Relaxed surfaces of AcTaO4 (Cmc21)

Miller indices refer to the conventional cell with roughly a = 4.0 Å, b = 14.6 Å, c = 5.8 Å. A slab's termination, or an adsorbate's site, needn't be the most stable one. Unless it was free, the lattice is the bulk crystal's, which may come from another functional.

A (010) slab (4 Ac, 16 O and 4 Ta atoms), relaxed in PBEsol:
24
Lattice="3.9902 0 0 0 5.7623 0 0 0 28.8874" pbc="T T F"
O 0 1.415 8.01
O 0 4.325 8.454
Ac 1.995 0.057 8.837
Ta 0 2.719 9.402
O 1.995 2.572 9.543
O 0 0.769 10.451
O 0 3.551 11.231
O 1.995 5.344 11.913
Ta 0 5.453 12.076
Ac 1.995 2.799 13.15
O 0 1.183 13.256
O 0 4.293 13.684
O 1.995 1.411 15.203
O 1.995 4.064 15.632
Ac 0 5.68 15.738
Ta 1.995 2.572 16.812
O 0 2.463 16.975
O 1.995 0.67 17.656
O 1.995 3.65 18.437
O 0 5.453 19.345
Ta 1.995 5.6 19.486
Ac 0 2.939 20.051
O 1.995 1.444 20.433
O 1.995 4.296 20.878

A (111) slab (8 Ac, 32 O and 8 Ta atoms), relaxed in PBEsol with the first 19 atoms held:
48
Lattice="7.009 0 0 1.1358 7.4889 0 0 0 27.9665" pbc="T T F"
Ta 5.677 0.895 11.723
O 1.223 4.124 11.774
O 7.578 6.6 11.866
Ac 2.38 1.97 12.111
Ac 5.884 4.438 12.665
O 6.92 1.815 12.811
Ta 2.173 5.576 12.774
O 4.416 0.5 13.227
O 3.416 4.279 13.365
O 2.938 7.127 13.665
O 0.912 5.29 14.302
O 2.455 1.916 14.64
Ta 3.406 0.176 14.924
O 5.96 3.406 14.974
O 5.306 5.882 15.066
Ac 7.117 1.252 15.312
Ac 3.612 3.719 15.866
O 4.648 1.096 16.012
Ta 6.91 4.857 15.974
O 6.923 2.476 7.616
O 6.281 6.645 8.186
O 2.104 0.054 8.329
O 3.702 4.949 8.466
Ta 1.063 1.56 8.705
Ac 4.763 2.89 8.951
Ta 4.842 6.334 9.242
O 2.222 2.808 9.435
Ac 1.359 5.366 9.536
O 6.908 1.148 10.088
O 5.832 4.87 10.072
O 4.121 0.38 10.425
O 3.106 6.021 11.035
O 4.77 2.64 11.335
O 3.298 7.288 16.381
O 1.141 3.548 16.57
O 7.695 6.358 16.844
O 5.614 4.559 17.426
O 7.05 1.283 17.736
O 3.578 2.835 18.233
Ta 2.109 7.015 18.325
O 2.856 5.197 18.566
Ac 4.709 0.624 18.673
Ac 1.201 2.929 18.959
Ta 4.704 4.372 19.059
O 2.183 0.685 19.203
O 7.822 6.885 19.578
O 5.156 5.959 19.817
O 5.749 3.022 19.851

A (021) slab (6 Ac, 24 O and 6 Ta atoms), relaxed in PBEsol with the first 12 atoms held:
36
Lattice="3.9902 0 0 -1.9951 9.3058 0 0 0 28.4897" pbc="T T F"
O 0 6.523 12.425
O 1.995 4.554 12.598
Ta 0 4.605 12.752
O 0 2.605 12.857
O 1.995 8.221 13.375
Ta 0 8.36 13.46
O 1.995 0.882 13.944
O 0 4.649 14.643
Ac 0 1.884 15.218
O 0 7.594 15.249
Ac 1.995 5.654 15.914
O 1.995 3.19 16.065
O 0 0.872 7.079
O 0 4.033 7.78
Ta 0 2.054 8.333
O 1.995 2.304 8.741
Ta 0 5.196 9.207
O 0 7.109 9.24
O 1.995 5.399 9.477
O 0 1.068 10.052
Ac 1.995 7.895 10.419
O 0 4.052 10.746
Ac 1.995 2.121 11.26
O 0 8.968 11.615
O 1.995 0.819 17.014
Ta 0 8.226 17.073
O 1.995 8.234 17.144
O 0 6.222 17.403
O 0 2.462 17.973
Ta 1.995 2.722 18.051
O 1.995 4.489 18.679
O 0 8.263 19.039
Ac 0 0.129 19.71
O 1.995 1.679 19.706
Ac 0 5.95 19.776
O 1.995 7.084 20.556

A (100) slab (12 Ac, 48 O and 12 Ta atoms), relaxed in PBEsol:
72
Lattice="5.7623 0 0 0 14.6141 0 0 0 25.7756" pbc="T T F"
O 1.132 7.188 7.56
O 4.013 7.427 7.56
O 1.512 4.534 7.828
O 4.393 10.081 7.828
O 5.124 1.185 7.929
O 4.07 4.708 7.863
O 1.189 9.906 7.863
O 2.243 13.429 7.929
Ac 2.942 2.562 7.968
Ta 2.697 6.057 8.029
Ta 5.578 8.557 8.029
Ac 0.061 12.053 7.968
Ta 5.475 1.218 9.742
Ta 2.593 13.396 9.742
O 1.243 2.4 9.757
Ac 5.735 4.837 9.79
Ac 2.854 9.777 9.79
O 4.124 12.214 9.757
O 4.296 2.883 9.905
O 2.555 6.219 9.867
O 5.436 8.395 9.867
O 1.414 11.732 9.905
O 3.529 0.446 10.038
O 0.647 14.168 10.038
O 1.455 4.426 11.791
O 4.142 4.887 11.849
O 1.26 9.727 11.849
O 4.337 10.188 11.791
O 5.388 1.336 11.897
Ac 2.847 2.388 11.903
O 0.72 6.885 11.918
O 3.601 7.729 11.918
Ac 5.728 12.226 11.903
O 2.507 13.278 11.897
Ta 2.633 6.038 11.998
Ta 5.514 8.576 11.998
Ta 5.514 1.269 13.778
Ta 2.633 13.345 13.778
O 3.601 0.422 13.858
O 1.26 2.42 13.927
Ac 5.728 4.919 13.872
O 2.507 5.971 13.878
O 5.388 8.643 13.878
Ac 2.847 9.695 13.872
O 4.142 12.194 13.927
O 0.72 14.192 13.858
O 4.337 2.881 13.985
O 1.455 11.733 13.985
O 0.647 6.861 15.738
O 3.529 7.753 15.738
O 5.436 1.088 15.909
O 1.414 4.425 15.87
O 4.296 10.19 15.87
O 2.555 13.526 15.909
Ac 2.854 2.47 15.986
O 4.124 4.907 16.019
Ta 2.593 6.089 16.034
Ta 5.475 8.525 16.034
O 1.243 9.707 16.019
Ac 5.735 12.144 15.986
Ta 5.578 1.25 17.746
Ta 2.697 13.364 17.746
Ac 0.061 4.745 17.807
O 2.243 6.122 17.847
O 5.124 8.492 17.847
Ac 2.942 9.869 17.807
O 1.189 2.599 17.913
O 4.393 2.773 17.947
O 1.512 11.841 17.947
O 4.07 12.015 17.913
O 4.013 0.12 18.216
O 1.132 14.495 18.216
